Relaxed structures: Sc2SiS

The outermost plane of Sc on both faces of a (11-20) film of Sc2SiS was replaced by Ga, Y or In. The film has 16 atoms in its cell. They relaxed, at the in-plane lattice that an earlier step gave it.

A (11-20) film of Sc2SiS, about 7 Å thick ({110} on the underlying cubic axes), relaxed in PBEsol:
16
Lattice="6.6227 0.0001 0 -2.0398 6.0303 0 0 0 18.5132" pbc="T T F"
Si -1.02 3.015 6.328
S 3.311 0 6.465
Sc 1.159 1.458 6.726
Sc 3.424 4.572 6.726
Sc 4.416 1.489 8.194
Sc 0.166 4.542 8.194
Si 0 0 8.444
S 2.291 3.015 8.361
Si -1.02 3.015 10.069
S 3.311 0 10.152
Sc 1.186 1.527 10.319
Sc 3.397 4.504 10.319
Sc 4.444 1.557 11.788
Sc 0.139 4.473 11.788
S 2.291 3.015 12.049
Si 0 0 12.185

A (11-20) film of Sc2SiS, about 7 Å thick ({110} on the underlying cubic axes), relaxed in r2SCAN:
16
Lattice="6.6227 0.0001 0 -2.0398 6.0303 0 0 0 18.5132" pbc="T T F"
Si -1.02 3.015 6.198
S 3.311 0 6.445
Sc 1.143 1.462 6.643
Sc 3.44 4.569 6.643
Sc 4.46 1.531 8.154
Sc 0.123 4.499 8.154
S 2.291 3.015 8.324
Si 0 0 8.384
Si -1.02 3.015 10.129
S 3.311 0 10.189
Sc 1.143 1.484 10.359
Sc 3.44 4.546 10.359
Sc 4.46 1.553 11.87
Sc 0.123 4.477 11.87
S 2.291 3.015 12.068
Si 0 0 12.315

A (11-20) film of Sc2SiS, about 7 Å thick ({110} on the underlying cubic axes), with Ga for the outermost Sc, relaxed in PBEsol:
16
Lattice="6.6227 0.0001 0 -2.0398 6.0303 0 0 0 18.8567" pbc="T T F"
S 3.311 0 6.477
Ga 0.914 1.174 6.941
Ga 3.669 4.856 6.941
Si -1.02 3.015 7.272
Sc 4.123 1.257 8.413
S 2.291 3.015 8.362
Sc 0.46 4.774 8.413
Si 0 0 9.119
Si -1.02 3.015 9.738
Sc 1.48 1.758 10.444
Sc 3.103 4.272 10.444
S 3.311 0 10.495
Si 0 0 11.585
Ga 4.689 1.841 11.916
Ga -0.106 4.189 11.916
S 2.291 3.015 12.38

A (11-20) film of Sc2SiS, about 7 Å thick ({110} on the underlying cubic axes), with Ga for the outermost Sc, relaxed in r2SCAN:
16
Lattice="6.6227 0.0001 0 -2.0398 6.0303 0 0 0 18.8567" pbc="T T F"
S 3.311 0 6.421
Ga 0.822 1.154 6.928
Ga 3.761 4.876 6.928
Si -1.02 3.015 7.205
Sc 4.124 1.271 8.346
Sc 0.459 4.759 8.346
S 2.291 3.015 8.409
Si 0 0 9.161
Si -1.02 3.015 9.695
S 3.311 0 10.448
Sc 1.479 1.744 10.511
Sc 3.104 4.286 10.511
Si 0 0 11.652
Ga 4.781 1.861 11.929
Ga -0.198 4.169 11.929
S 2.291 3.015 12.436

A (11-20) film of Sc2SiS, about 7 Å thick ({110} on the underlying cubic axes), with Y for the outermost Sc, relaxed in PBEsol:
16
Lattice="6.6227 0.0001 0 -2.0398 6.0303 0 0 0 18.8567" pbc="T T F"
Si -1.02 3.015 6.353
S 3.311 0 6.636
Y 1.202 1.475 6.71
Y 3.381 4.556 6.71
Sc 4.447 1.525 8.363
Sc 0.136 4.505 8.363
Si 0 0 8.596
S 2.291 3.015 8.592
S 3.311 0 10.265
Si -1.02 3.015 10.261
Sc 1.156 1.49 10.494
Sc 3.427 4.54 10.494
Y 4.401 1.541 12.147
Y 0.182 4.49 12.147
S 2.291 3.015 12.221
Si 0 0 12.503

A (11-20) film of Sc2SiS, about 7 Å thick ({110} on the underlying cubic axes), with Y for the outermost Sc, relaxed in r2SCAN:
16
Lattice="6.6227 0.0001 0 -2.0398 6.0303 0 0 0 18.8567" pbc="T T F"
Si -1.02 3.015 6.235
S 3.311 0 6.62
Y 1.186 1.465 6.636
Y 3.397 4.566 6.636
Sc 4.482 1.557 8.328
Sc 0.101 4.473 8.328
S 2.291 3.015 8.548
Si 0 0 8.558
S 3.311 0 10.308
Si -1.02 3.015 10.299
Sc 1.121 1.458 10.528
Sc 3.462 4.573 10.528
Y 4.417 1.55 12.221
S 2.291 3.015 12.237
Y 0.166 4.48 12.221
Si 0 0 12.621

A (11-20) film of Sc2SiS, about 7 Å thick ({110} on the underlying cubic axes), with In for the outermost Sc, relaxed in PBEsol:
16
Lattice="6.6227 0.0001 0 -2.0398 6.0303 0 0 0 18.8567" pbc="T T F"
S 3.311 0 6.487
In 0.908 1.264 6.479
In 3.675 4.767 6.479
Si -1.02 3.015 7.474
S 2.291 3.015 8.32
Sc 4.133 1.231 8.492
Sc 0.45 4.8 8.492
Si 0 0 8.948
Si -1.02 3.015 9.909
Sc 1.47 1.785 10.365
Sc 3.113 4.246 10.365
S 3.311 0 10.537
Si 0 0 11.383
In 4.695 1.751 12.377
S 2.291 3.015 12.369
In -0.112 4.279 12.377

A (11-20) film of Sc2SiS, about 7 Å thick ({110} on the underlying cubic axes), with In for the outermost Sc, relaxed in r2SCAN:
16
Lattice="6.6227 0.0001 0 -2.0398 6.0303 0 0 0 18.8567" pbc="T T F"
In 0.889 1.289 6.371
In 3.694 4.741 6.371
S 3.311 0 6.465
Si -1.02 3.015 7.497
S 2.291 3.015 8.323
Sc 4.148 1.225 8.478
Sc 0.435 4.805 8.478
Si 0 0 8.909
Si -1.02 3.015 9.947
Sc 1.455 1.79 10.379
Sc 3.128 4.241 10.379
S 3.311 0 10.533
Si 0 0 11.359
S 2.291 3.015 12.392
In 4.714 1.726 12.486
In -0.131 4.305 12.486
